Relaxed crystal structures

MgSiP2 (I-42d), relaxed in LAK:
{"group": "I-42d", "cell": {"a": 5.703, "c": 10.342}, "sites": [["Mg", "4a", 0, 0, 0], ["Si", "4b", 0, 0, 0.5], ["P", "8d", 0.2915, 0.25, 0.125]]}

MgZnSi2P4 (I-4), relaxed in LAK:
{"group": "I-4", "cell": {"a": 5.557, "c": 10.494}, "sites": [["Mg", "2a", 0, 0, 0], ["Zn", "2c", 0, 0.5, 0.25], ["Si", "2b", 0, 0, 0.5], ["Si", "2d", 0, 0.5, 0.75], ["P", "8g", 0.2184, 0.2436, 0.6278]]}

Si3P4 (P-43m), relaxed in LAK:
{"group": "P-43m", "cell": {"a": 5.131}, "sites": [["Si", "3c", 0, 0.5, 0.5], ["P", "4e", 0.2323, 0.2323, 0.2323]]}
